Relaxed point defects in LaRhSe3 (Pnma)

Each is one defect in a periodic cell, named by the atoms that it adds and removes. Nearby atoms may have rearranged, and its site needn't be the most stable one. Unless it was free, the lattice is the bulk crystal's, which may come from another functional.

La in place of one Se atom (La17Rh16Se47, charge +1), loosely relaxed in r2SCAN+rVV10:
80
Lattice="8.1244 -7.9728 0 8.1244 7.9728 0 0 0 13.5737" pbc="T T T"
Se 5.175 -2.778 0.085
Se 5.333 0.993 0.115
Se 5.182 4.766 0.094
Rh 9.52 -2.966 0.653
Rh 1.446 0.991 0.726
Rh 9.539 0.998 0.661
Rh 9.523 4.956 0.652
Se 8.116 -4.966 1.298
Se 8.113 6.956 1.304
Se 8.146 -0.974 1.386
Se 8.143 2.978 1.383
La 13.05 -1.021 2.26
La 13.042 2.995 2.263
La 4.87 -0.963 2.437
La 4.862 2.951 2.437
Se 10.714 -2.985 2.88
Se 10.743 0.999 2.874
Se 10.715 4.984 2.878
Se 2.66 0.992 3.093
Se 6.651 -2.973 3.887
Se 6.688 0.992 3.941
Se 14.774 0.993 3.851
Se 6.641 4.955 3.894
La 8.98 -4.982 4.424
La 8.965 6.984 4.415
La 9.003 -0.992 4.483
La 8.999 3 4.48
Se 12.163 -1.026 5.388
Se 12.166 3.001 5.386
Se 4.029 -1.006 5.514
Se 4.016 2.986 5.514
Rh 5.442 -2.974 6.11
Rh 5.454 0.991 6.144
Rh 13.567 0.987 6.059
Rh 5.432 4.953 6.113
Se 6.859 -4.957 6.692
Se 14.981 -1.051 6.693
Se 9.393 -3.02 6.795
Se 6.878 -1.009 6.799
Se 1.268 0.991 6.762
Se 9.402 1 6.766
Se 6.875 2.989 6.803
Se 9.402 5.015 6.785
Rh 10.798 -1.013 7.448
Rh 10.804 3.001 7.447
Rh 10.781 -5.012 7.542
Rh 2.663 -0.973 7.531
Se 12.183 0.994 8.125
Se 4.076 -2.979 8.184
Se 12.187 -3.001 8.191
Se 4.089 0.996 8.205
La 7.128 -6.976 8.761
La 7.321 -3.028 9.093
La 7.339 0.98 9.08
La 7.325 5.006 9.083
Se 9.61 -1.014 9.669
Se 9.612 2.998 9.666
Se 9.517 -5.109 9.846
Se 1.395 -0.876 9.83
Se 5.584 -5.024 10.639
Se 13.702 -0.975 10.638
Se 5.61 -1.045 10.68
Se 5.612 3.031 10.676
La 3.234 -2.982 11.231
La 11.368 -2.973 11.245
La 3.551 1.001 11.251
La 11.355 0.993 11.256
La 8.077 -6.991 12.158
Se 8.092 -2.906 12.214
Se 8.147 0.994 12.194
Se 8.099 4.894 12.208
Rh 6.643 -4.775 12.919
Rh 14.777 -1.194 12.904
Rh 6.724 2.948 12.946
Rh 6.722 -0.955 12.951
Se 10.901 -5.006 13.525
Se 2.782 -0.982 13.513
Se 10.936 -1.001 13.54
Se 13.503 0.996 13.549
Se 10.936 2.996 13.531

La in place of one Se atom (La17Rh16Se47, charge +3), loosely relaxed in r2SCAN+rVV10:
80
Lattice="8.1244 -7.9728 0 8.1244 7.9728 0 0 0 13.5737" pbc="T T T"
Se 5.191 -2.759 0.075
Se 5.333 0.991 0.125
Se 5.194 4.736 0.078
Rh 9.499 -2.974 0.626
Rh 9.498 4.969 0.627
Rh 9.533 0.998 0.651
Rh 1.553 1.007 0.812
Se 8.116 -4.987 1.278
Se 8.122 6.996 1.3
Se 8.139 -0.974 1.375
Se 8.135 2.977 1.372
La 13.005 -1.007 2.295
La 13.003 2.988 2.293
La 4.89 -0.959 2.472
La 4.871 2.932 2.476
Se 10.7 -3.005 2.86
Se 10.723 1.002 2.875
Se 10.703 5.005 2.86
Se 2.67 0.981 3.149
Se 14.767 0.995 3.848
Se 6.651 -2.989 3.869
Se 6.695 0.988 3.942
Se 6.641 4.955 3.874
La 8.968 -4.985 4.442
La 8.951 6.989 4.444
La 8.995 -0.997 4.486
La 8.998 3.002 4.483
Se 12.163 -1.025 5.385
Se 12.16 3.002 5.395
Se 4.023 -1.009 5.532
Se 4.007 2.981 5.531
Rh 5.442 -2.981 6.097
Rh 5.452 0.985 6.139
Rh 13.564 0.988 6.054
Rh 5.432 4.953 6.094
Se 6.852 -4.967 6.687
Se 14.966 -1.051 6.693
Se 9.399 -3.026 6.796
Se 6.877 -1.014 6.784
Se 1.273 0.992 6.794
Se 9.404 1.006 6.765
Se 6.871 2.989 6.786
Se 9.41 5.02 6.791
Rh 10.796 -1.01 7.444
Rh 10.803 3.004 7.455
Rh 10.784 -5.013 7.56
Rh 2.668 -0.975 7.552
Se 12.179 0.99 8.119
Se 4.087 -2.989 8.173
Se 12.198 -2.992 8.175
Se 4.094 0.994 8.197
La 7.121 -6.979 8.765
La 7.332 -3.034 9.068
La 7.35 0.983 9.059
La 7.336 5.001 9.061
Se 9.612 -1.005 9.665
Se 9.611 3.009 9.682
Se 9.514 -5.114 9.874
Se 1.388 -0.871 9.855
Se 5.591 -5.029 10.648
Se 5.627 -1.05 10.656
Se 13.718 -0.968 10.663
Se 5.625 3.037 10.655
La 3.255 -2.981 11.196
La 11.372 -2.96 11.192
La 3.608 1.003 11.211
La 11.353 0.997 11.251
La 8.172 -7.011 12.18
Se 8.053 -2.91 12.214
Se 8.151 0.987 12.19
Se 8.042 4.9 12.228
Rh 6.596 -4.777 12.933
Rh 14.724 -1.186 12.949
Rh 6.716 -0.936 12.945
Rh 6.711 2.919 12.94
Se 10.929 -4.956 13.482
Se 2.811 -1.01 13.481
Se 10.919 -1.01 13.527
Se 10.916 3.005 13.523
Se 13.506 1.006 13.562

La in place of one Se atom (La17Rh16Se47, charge +5), loosely relaxed in r2SCAN+rVV10:
80
Lattice="8.1244 -7.9728 0 8.1244 7.9728 0 0 0 13.5737" pbc="T T T"
Se 10.899 -5.017 0.048
Se 2.777 -0.952 0.048
Se 10.897 -1.01 0.023
Se 10.9 3.001 0.022
Rh 9.493 -2.996 0.69
Rh 9.495 0.994 0.683
Rh 9.495 4.986 0.682
Rh 1.344 0.994 0.788
Se 8.022 -4.972 1.309
Se 8.093 3.001 1.347
Se 8.028 6.969 1.3
Se 8.09 -1.003 1.352
La 4.955 -0.994 2.271
La 13.068 -0.972 2.292
La 4.96 2.968 2.267
La 13.064 2.953 2.297
Se 10.796 -2.925 2.859
Se 10.751 0.999 2.875
Se 10.785 4.923 2.85
Se 2.61 0.996 3.026
Se 6.619 -2.956 3.931
Se 6.69 0.992 3.865
Se 6.624 4.943 3.931
Se 14.904 0.992 3.984
La 8.946 -4.798 4.14
La 8.944 6.799 4.148
La 8.996 -0.94 4.432
La 9.001 2.946 4.437
Se 4.164 -1.044 5.408
Se 12.254 -0.952 5.425
Se 12.247 2.936 5.422
Se 4.179 3.027 5.404
Rh 5.522 0.99 6.076
Rh 5.507 -3.058 6.201
Rh 13.653 0.997 6.169
Rh 5.507 5.038 6.198
Se 9.474 -2.977 6.707
Se 9.467 4.978 6.711
Se 6.897 -1.029 6.809
Se 9.359 1 6.751
Se 6.898 2.999 6.806
Se 6.99 -5.061 6.863
Se 15.116 -0.92 6.872
La 1.127 1.003 7.181
Rh 10.93 -4.877 7.376
Rh 2.795 -1.099 7.388
Rh 10.824 -0.944 7.443
Rh 10.819 2.945 7.441
Se 4.078 0.993 8.083
Se 4.072 -3.157 8.168
Se 12.186 -2.821 8.159
Se 12.177 1.003 8.155
La 7.339 -2.987 9.124
La 7.251 0.986 9.124
La 7.342 4.946 9.113
Se 9.572 -5.069 9.559
Se 9.582 -1.005 9.643
Se 1.439 -0.909 9.569
La 15.004 0.98 9.626
Se 9.585 2.996 9.645
Se 5.499 -1.031 10.648
Se 5.495 3.013 10.645
Se 5.347 -4.853 10.674
Se 13.465 -1.138 10.676
La 11.217 -3.045 11.318
La 3.094 -2.922 11.316
La 3.268 1.003 11.262
La 11.168 1.001 11.307
Se 8.21 -6.969 12.249
Se 8.13 -2.988 12.193
Se 8.113 0.992 12.203
Se 8.129 4.977 12.183
Rh 6.706 -4.966 12.813
Rh 14.832 -1.007 12.813
Rh 6.72 -1.005 12.871
Rh 6.718 2.994 12.869
Se 5.305 -2.999 13.545
Se 5.328 0.993 13.545
Se 13.425 0.995 13.506
Se 5.315 4.989 13.545

La in place of one Se atom (La17Rh16Se47, charge -1), loosely relaxed in r2SCAN+rVV10:
80
Lattice="8.1244 -7.9728 0 8.1244 7.9728 0 0 0 13.5737" pbc="T T T"
Se 5.21 -2.823 0.12
Se 5.359 0.988 0.101
Se 5.222 4.777 0.126
Rh 9.502 4.972 0.646
Rh 9.507 -2.995 0.652
Rh 1.394 0.992 0.743
Rh 9.528 0.99 0.668
Se 8.075 -4.992 1.32
Se 8.065 6.964 1.323
Se 8.133 -0.996 1.383
Se 8.134 2.978 1.376
La 13.082 -1.019 2.217
La 13.081 2.996 2.216
La 4.856 -0.967 2.351
La 4.848 2.944 2.382
Se 10.713 -2.988 2.872
Se 10.745 0.994 2.871
Se 10.708 4.982 2.867
Se 2.675 0.984 3.109
Se 6.636 -2.969 3.9
Se 6.681 0.987 3.929
Se 14.767 0.992 3.862
Se 6.628 4.949 3.907
La 8.972 -4.984 4.398
La 8.963 6.985 4.381
La 8.991 -1.002 4.463
La 8.995 2.998 4.456
Se 12.167 -1.03 5.377
Se 12.165 3.002 5.371
Se 4.051 -1.01 5.477
Se 4.043 2.989 5.48
Rh 5.443 -2.974 6.12
Rh 5.464 0.991 6.143
Rh 13.563 0.986 6.063
Rh 5.436 4.952 6.127
Se 6.861 -4.965 6.703
Se 14.988 -1.045 6.694
Se 1.259 0.99 6.74
Se 9.398 0.998 6.749
Se 9.386 -3.021 6.778
Se 6.878 -1.013 6.805
Se 6.881 2.987 6.807
Se 9.395 5.013 6.761
Rh 10.796 -1.015 7.436
Rh 10.8 3.001 7.433
Rh 10.782 -5.01 7.503
Rh 2.663 -0.973 7.493
Se 12.172 0.993 8.127
Se 4.061 -2.98 8.188
Se 12.175 -3.002 8.2
Se 4.079 0.994 8.19
La 7.131 -6.979 8.781
La 7.324 -3.035 9.103
La 7.348 0.975 9.082
La 7.329 5.014 9.086
Se 9.62 -1.024 9.66
Se 9.619 3.005 9.658
Se 9.547 -5.106 9.798
Se 1.431 -0.89 9.778
Se 5.567 -5.029 10.616
Se 13.687 -0.976 10.616
Se 5.611 -1.048 10.67
Se 5.618 3.025 10.661
La 3.238 -2.975 11.295
La 11.372 -2.989 11.308
La 3.561 1.005 11.278
La 11.358 0.995 11.255
La 8.19 -7.003 12.136
Se 8.105 -2.957 12.192
Se 8.164 0.982 12.177
Se 8.098 4.927 12.188
Rh 6.64 -4.869 12.888
Rh 14.743 -1.133 12.895
Rh 6.753 -0.987 12.923
Rh 6.754 2.952 12.921
Se 10.872 -5.044 13.535
Se 10.924 -1.008 13.545
Se 2.742 -0.944 13.511
Se 13.509 0.99 13.511
Se 10.922 2.993 13.539

La in place of one Se atom (La17Rh16Se47, charge +2, atomic moments summing to 0.8 μB), loosely relaxed in r2SCAN+rVV10:
80
Lattice="8.1244 -7.9728 0 8.1244 7.9728 0 0 0 13.5737" pbc="T T T"
Se 5.185 -2.765 0.072
Se 5.337 0.993 0.122
Se 5.191 4.755 0.077
Rh 9.512 -2.967 0.635
Rh 9.514 4.959 0.635
Rh 9.536 0.997 0.656
Rh 1.494 0.993 0.766
Se 8.12 -4.971 1.289
Se 8.12 6.968 1.306
Se 8.143 -0.974 1.38
Se 8.141 2.978 1.379
La 13.021 -1.019 2.283
La 13.013 2.996 2.283
La 4.876 -0.965 2.456
La 4.866 2.948 2.46
Se 10.705 -2.996 2.866
Se 10.73 0.998 2.875
Se 10.706 4.996 2.865
Se 2.66 0.991 3.115
Se 14.77 0.994 3.846
Se 6.645 -2.982 3.877
Se 6.692 0.99 3.941
Se 6.637 4.956 3.884
La 8.975 -4.979 4.439
La 8.959 6.981 4.435
La 8.999 -1.005 4.486
La 9 3.01 4.484
Se 12.16 -1.027 5.387
Se 12.163 3.001 5.388
Se 4.027 -1.01 5.521
Se 4.01 2.987 5.522
Rh 5.442 -2.978 6.106
Rh 5.451 0.99 6.141
Rh 13.563 0.987 6.055
Rh 5.432 4.954 6.106
Se 6.856 -4.963 6.69
Se 14.974 -1.049 6.692
Se 9.398 -3.022 6.8
Se 6.877 -1.01 6.79
Se 1.273 0.989 6.778
Se 9.407 1 6.763
Se 6.874 2.989 6.795
Se 9.408 5.017 6.793
Rh 2.673 -0.974 7.544
Rh 10.801 -1.013 7.451
Rh 10.806 3 7.451
Rh 10.784 -5.014 7.55
Se 12.185 0.992 8.123
Se 4.084 -2.987 8.181
Se 12.195 -3 8.186
Se 4.094 0.997 8.203
La 7.123 -6.982 8.759
La 7.327 -3.028 9.078
La 7.345 0.98 9.066
La 7.33 5.01 9.071
Se 9.614 -1.01 9.673
Se 9.606 3.004 9.67
Se 1.398 -0.872 9.847
Se 9.512 -5.112 9.856
Se 5.594 -5.03 10.647
Se 5.614 -1.047 10.67
Se 13.701 -0.967 10.659
Se 5.623 3.036 10.665
La 3.243 -2.997 11.208
La 11.371 -2.98 11.213
La 3.584 1.015 11.231
La 11.351 1.012 11.254
La 8.14 -6.996 12.162
Se 8.064 -2.913 12.215
Se 8.151 0.992 12.191
Se 8.066 4.902 12.218
Rh 6.611 -4.782 12.938
Rh 14.747 -1.183 12.933
Rh 6.721 -0.942 12.947
Rh 6.721 2.934 12.943
Se 10.914 -4.985 13.505
Se 2.791 -0.998 13.485
Se 10.93 -1.003 13.527
Se 10.928 3 13.53
Se 13.499 1 13.559

La in place of one Se atom (La17Rh16Se47, charge +4, atomic moments summing to 0.8 μB), loosely relaxed in r2SCAN+rVV10:
80
Lattice="8.1244 -7.9728 0 8.1244 7.9728 0 0 0 13.5737" pbc="T T T"
Se 10.904 -5.012 0.033
Se 2.783 -0.959 0.042
Se 10.907 -1.011 0.007
Se 10.905 3.001 0.014
Rh 9.497 -2.993 0.679
Rh 9.503 0.991 0.677
Rh 9.5 4.98 0.681
Rh 1.359 0.997 0.783
Se 8.042 -4.971 1.323
Se 8.099 2.991 1.348
Se 8.053 6.969 1.328
Se 8.094 -1.005 1.352
La 4.956 -0.999 2.274
La 13.08 -0.985 2.297
La 4.951 2.982 2.27
La 13.072 2.957 2.303
Se 10.788 -2.922 2.847
Se 10.757 0.997 2.868
Se 10.789 4.924 2.852
Se 2.616 0.999 3.022
Se 6.627 -2.96 3.926
Se 6.685 0.996 3.865
Se 6.651 4.94 3.903
Se 14.912 0.999 3.982
La 8.969 -4.791 4.187
La 8.955 6.802 4.174
La 8.999 -0.943 4.439
La 9.007 2.945 4.444
Se 4.152 -1.037 5.415
Se 12.248 -0.965 5.41
Se 12.241 2.93 5.423
Se 4.156 3.043 5.388
Rh 5.504 1.005 6.072
Rh 5.516 5.025 6.149
Rh 5.504 -3.056 6.19
Rh 13.647 0.985 6.157
Se 9.449 -2.963 6.691
Se 9.465 4.966 6.726
Se 6.882 -1.008 6.787
Se 9.365 0.988 6.756
Se 6.9 3.005 6.794
Se 6.974 -5.07 6.864
Se 15.117 -0.923 6.858
La 1.127 0.998 7.193
Rh 10.878 -4.881 7.342
Rh 2.793 -1.102 7.402
Rh 10.826 -0.967 7.431
Rh 10.823 2.935 7.451
Se 4.067 1.014 8.089
Se 4.083 -3.162 8.173
Se 12.271 -2.813 8.182
Se 12.187 0.98 8.161
La 7.327 -2.973 9.099
La 7.246 0.981 9.11
La 7.291 4.962 9.096
Se 9.546 -5.064 9.551
Se 9.585 -1.008 9.633
Se 1.432 -0.919 9.579
La 14.994 0.978 9.628
Se 9.571 3.001 9.647
Se 5.352 -4.85 10.694
Se 13.483 -1.126 10.735
Se 5.494 -1.024 10.653
Se 5.498 3.002 10.656
La 11.221 -3.049 11.289
La 3.09 -2.919 11.31
La 3.256 1.007 11.256
La 11.17 1.004 11.3
Se 8.127 -2.989 12.186
Se 8.112 0.988 12.199
Se 8.12 4.984 12.192
Se 8.206 -6.971 12.26
Rh 6.711 -4.968 12.832
Rh 14.831 -0.995 12.847
Rh 6.718 -1.007 12.874
Rh 6.716 2.991 12.872
Se 13.422 1.004 13.528
Se 5.307 4.985 13.547
Se 5.308 -2.999 13.551
Se 5.325 0.99 13.552

Rh in place of one Se atom (La16Rh17Se47, charge +1), loosely relaxed in r2SCAN+rVV10:
80
Lattice="8.1244 -7.9728 0 8.1244 7.9728 0 0 0 13.5737" pbc="T T T"
Se 10.921 -4.985 0.005
Se 2.8 -0.996 0.004
Se 13.449 0.988 0
Rh 9.51 -2.992 0.668
Rh 1.398 0.992 0.72
Rh 9.502 0.99 0.66
Rh 9.509 4.976 0.662
Se 8.098 -1 1.346
Se 8.096 2.989 1.339
Se 8.113 -4.974 1.384
Se 8.111 6.964 1.371
La 4.932 -1.011 2.316
La 13.042 -1.008 2.306
La 4.934 2.988 2.304
La 13.042 2.978 2.305
Se 10.733 -2.99 2.88
Se 2.64 1.006 2.949
Se 10.717 1.002 2.87
Se 10.726 4.99 2.87
Se 6.67 -3.001 3.91
Se 6.655 0.995 3.929
Se 14.79 0.99 3.877
Se 6.676 4.985 3.908
La 8.99 -0.995 4.436
La 8.991 3.002 4.44
La 8.98 -4.987 4.495
La 8.985 6.998 4.493
Se 4.06 -1.058 5.434
Se 12.223 -0.971 5.407
Se 4.064 3.045 5.427
Se 12.222 2.964 5.407
Rh 5.496 -3.014 6.121
Rh 5.387 0.994 6.14
Rh 13.609 0.997 6.119
Rh 5.497 5.007 6.116
Se 9.378 -2.904 6.763
Se 6.845 -0.982 6.799
Se 9.373 1.003 6.752
Se 6.842 2.969 6.797
Se 9.386 4.912 6.759
Se 7.064 -5.203 6.882
Se 15.204 -0.771 6.888
Rh 1.06 0.989 6.871
Rh 10.728 -4.874 7.398
Rh 2.61 -1.1 7.414
Rh 10.81 -0.947 7.444
Rh 10.808 2.95 7.442
Se 3.777 0.999 8.004
Se 12.21 -2.908 8.136
Se 4.098 -3.068 8.153
Se 12.215 1.004 8.159
La 7.262 -3.005 9.1
La 7.304 0.99 9.108
La 7.267 4.958 9.091
La 7.284 -6.979 9.309
Se 9.596 -4.962 9.631
Se 1.463 -1.017 9.638
Se 9.591 -0.993 9.658
Se 9.596 2.989 9.661
Se 5.497 -0.984 10.632
Se 5.493 2.967 10.63
Se 5.493 -4.959 10.701
Se 13.615 -1.031 10.684
La 3.19 -2.972 11.268
La 11.315 -2.994 11.269
La 3.199 1.007 11.264
La 11.316 1.002 11.263
Se 8.129 -2.993 12.188
Se 8.131 0.988 12.177
Se 8.131 4.972 12.173
Se 8.171 -6.976 12.255
Rh 6.735 -4.977 12.9
Rh 6.726 -0.995 12.874
Rh 14.865 -1.009 12.888
Rh 6.727 2.975 12.867
Se 5.325 -2.989 13.571
Se 10.921 -0.997 13.562
Se 5.323 0.99 13.57
Se 10.921 2.987 13.562
Se 5.331 4.974 13.562

Rh in place of one Se atom (La16Rh17Se47, charge -1), loosely relaxed in r2SCAN+rVV10:
80
Lattice="8.1244 -7.9728 0 8.1244 7.9728 0 0 0 13.5737" pbc="T T T"
Se 5.317 -2.992 0.001
Se 5.324 0.993 0.005
Se 13.44 0.992 0.022
Rh 9.521 -2.992 0.66
Rh 1.41 0.999 0.696
Rh 9.512 1 0.652
Rh 9.518 4.99 0.657
Se 8.141 -4.975 1.406
Se 8.119 -0.996 1.364
Se 8.119 2.996 1.36
Se 8.133 6.975 1.396
La 4.934 -1.017 2.323
La 13.04 -1.022 2.312
La 4.939 2.992 2.322
La 13.04 2.99 2.315
Se 10.736 -2.999 2.869
Se 2.652 1 2.913
Se 10.718 0.998 2.865
Se 10.731 4.996 2.866
Se 6.676 -3.006 3.9
Se 6.683 0.991 3.905
Se 14.756 0.988 3.863
Se 6.684 4.99 3.895
La 8.999 -5.028 4.532
La 9.001 -1.021 4.466
La 9.002 3.022 4.468
La 9.002 7.034 4.539
Se 4.05 -1.009 5.428
Se 12.185 -1.001 5.405
Se 4.05 2.985 5.422
Se 12.184 2.981 5.405
Rh 5.458 -2.99 6.093
Rh 5.433 0.99 6.114
Rh 13.57 0.99 6.102
Rh 5.462 4.972 6.087
Rh 9.058 -6.983 6.808
Se 6.992 -5.168 6.846
Se 9.394 -2.966 6.766
Se 6.855 -1.005 6.781
Se 9.381 0.998 6.763
Se 6.855 2.982 6.774
Se 9.399 4.959 6.765
Se 15.123 -0.816 6.855
Rh 10.763 -5.005 7.41
Rh 2.642 -0.981 7.417
Rh 10.806 -0.982 7.462
Rh 10.81 2.968 7.463
Se 3.927 0.995 8.082
Se 4.145 -3.066 8.184
Se 12.267 -2.922 8.173
Se 12.202 0.994 8.165
La 7.245 -3.033 9.069
La 7.248 0.993 9.071
La 7.238 4.986 9.063
La 7.272 -6.972 9.248
Se 9.586 -4.996 9.629
Se 1.447 -0.977 9.625
Se 9.564 -0.993 9.66
Se 9.572 2.99 9.664
Se 5.503 -4.968 10.743
Se 5.52 -0.994 10.67
Se 13.63 -1.012 10.73
Se 5.512 2.978 10.672
La 3.185 -2.961 11.226
La 11.313 -2.986 11.23
La 3.199 1.002 11.24
La 11.313 1.003 11.254
Se 8.151 -6.971 12.249
Se 8.125 -3.002 12.188
Se 8.125 0.994 12.175
Se 8.125 4.99 12.179
Rh 6.736 -4.987 12.933
Rh 6.733 -0.999 12.89
Rh 14.862 -0.991 12.921
Rh 6.731 2.988 12.885
Se 10.926 -0.994 13.545
Se 10.926 3 13.544
Se 10.936 -4.978 13.559
Se 2.81 -0.992 13.558
Se 5.32 4.976 13.57
